Relaxed structures: Pm-3m YZn(100) on I4/mmm Pa(101)

6 cells of YZn(100) on 8 of Pa(101), with [011] along [10-1]; the film is strained by +3.8% and +0.3% in the plane and −1.8% along its normal. The learned potential PET-MAD placed the film on the substrate, for up to three pairs of terminations. DFT then relaxed up to 6 Å on each side of the interface, with the rest of the substrate held and the rest of the film rigid, and the same atoms of each slab alone.

The slab of I4/mmm Pa(101) alone (40 Pa atoms), relaxed in r2SCAN+rVV10:
40
Lattice="3.9827 3.0901 0 -9.5898 12.3602 0 0 0 24" pbc="T T F"
Pa -0.46 2.154 6.953
Pa 2.73 2.154 6.953
Pa -2.858 5.244 6.953
Pa 0.332 5.244 6.953
Pa -5.255 8.334 6.953
Pa -2.065 8.334 6.953
Pa -7.653 11.424 6.953
Pa -4.463 11.424 6.953
Pa 0.837 0.663 9.369
Pa -1.561 3.753 9.369
Pa 1.629 3.753 9.369
Pa -3.958 6.843 9.369
Pa -0.768 6.843 9.369
Pa -6.356 9.933 9.369
Pa -3.166 9.933 9.369
Pa -5.563 13.023 9.369
Pa -0.019 2.46 11.871
Pa 3.171 2.46 11.871
Pa -2.417 5.55 11.871
Pa 0.773 5.55 11.871
Pa -4.814 8.64 11.871
Pa -1.624 8.64 11.871
Pa -7.212 11.73 11.871
Pa -4.022 11.73 11.871
Pa 1.627 1.28 14.321
Pa -0.772 4.371 14.319
Pa 2.432 4.361 14.315
Pa -3.168 7.463 14.322
Pa 0.035 7.453 14.318
Pa -2.363 10.539 14.313
Pa -5.567 10.552 14.319
Pa -4.759 13.63 14.316
Pa 0.739 3.081 16.678
Pa 1.525 6.12 16.671
Pa -1.657 6.168 16.682
Pa -0.869 9.217 16.674
Pa -4.057 9.265 16.678
Pa -3.26 12.306 16.671
Pa -6.451 12.353 16.679
Pa -5.666 15.396 16.672

The strained slab of Pm-3m YZn(100) alone (24 Y and 24 Zn atoms), relaxed in r2SCAN+rVV10:
48
Lattice="3.9827 3.0901 0 -9.5898 12.3602 0 0 0 25.6" pbc="T T F"
Zn 2.18 4.172 6.774
Zn -1.417 4.704 6.776
Zn -1.01 8.29 6.776
Zn -4.616 8.82 6.774
Zn -4.215 12.418 6.778
Zn -7.804 12.938 6.777
Y 0.184 2.636 8.362
Y 0.582 6.237 8.364
Y -3.012 6.757 8.363
Y -2.617 10.357 8.362
Y -6.208 10.875 8.365
Y -5.814 14.481 8.365
Zn 2.179 4.177 10.167
Zn -1.413 4.697 10.166
Zn -1.017 8.298 10.166
Zn -4.61 8.817 10.166
Zn -4.213 12.416 10.167
Zn -7.805 12.937 10.168
Y 0.187 2.634 11.884
Y 0.58 6.239 11.884
Y -3.01 6.754 11.884
Y -2.617 10.359 11.884
Y -6.207 10.874 11.884
Y -5.814 14.479 11.884
Zn 2.178 4.179 13.629
Zn -1.412 4.694 13.629
Zn -1.019 8.299 13.629
Zn -4.608 8.814 13.629
Zn -4.215 12.419 13.629
Zn -7.805 12.934 13.629
Y 0.186 2.634 15.357
Y 0.579 6.239 15.357
Y -3.011 6.754 15.357
Y -2.618 10.359 15.357
Y -6.207 10.874 15.357
Y -5.814 14.479 15.357
Zn 2.177 4.18 17.172
Zn -1.412 4.694 17.172
Zn -1.019 8.3 17.172
Zn -4.609 8.815 17.172
Zn -4.216 12.42 17.172
Zn -7.806 12.935 17.172
Y 0.185 2.629 18.754
Y 0.578 6.234 18.754
Y -3.012 6.75 18.754
Y -2.619 10.355 18.754
Y -6.208 10.87 18.754
Y -5.815 14.475 18.754

The strained slab of Pm-3m YZn(100) alone (24 Y and 24 Zn atoms), relaxed in r2SCAN+rVV10:
48
Lattice="3.9827 3.0901 0 -9.5898 12.3602 0 0 0 25.6" pbc="T T F"
Y 2.856 3.891 6.867
Y -0.733 4.404 6.868
Y -0.34 8.009 6.867
Y -3.93 8.524 6.866
Y -3.537 12.13 6.867
Y -7.127 12.645 6.866
Zn 0.865 2.344 8.435
Zn 1.258 5.95 8.436
Zn -2.332 6.465 8.435
Zn -1.938 10.07 8.433
Zn -5.528 10.585 8.433
Zn -5.136 14.19 8.434
Y 2.857 3.889 10.249
Y -0.733 4.404 10.249
Y -0.341 8.011 10.249
Y -3.931 8.525 10.248
Y -3.537 12.129 10.248
Y -7.125 12.643 10.248
Zn 0.865 2.344 11.986
Zn 1.258 5.949 11.986
Zn -2.332 6.464 11.986
Zn -1.939 10.069 11.986
Zn -5.528 10.584 11.986
Zn -5.135 14.189 11.986
Y 2.856 3.889 13.731
Y -0.733 4.404 13.731
Y -0.34 8.009 13.731
Y -3.93 8.524 13.731
Y -3.537 12.129 13.731
Y -7.127 12.644 13.731
Zn 0.867 2.346 15.454
Zn 1.26 5.951 15.454
Zn -2.33 6.466 15.454
Zn -1.937 10.071 15.454
Zn -5.527 10.586 15.454
Zn -5.133 14.191 15.454
Y 2.854 3.885 17.224
Y -0.735 4.4 17.224
Y -0.342 8.005 17.224
Y -3.932 8.52 17.224
Y -3.539 12.125 17.224
Y -7.129 12.64 17.224
Zn 0.866 2.34 18.754
Zn 1.26 5.946 18.754
Zn -2.33 6.46 18.754
Zn -1.937 10.066 18.754
Zn -5.527 10.581 18.754
Zn -5.134 14.186 18.754
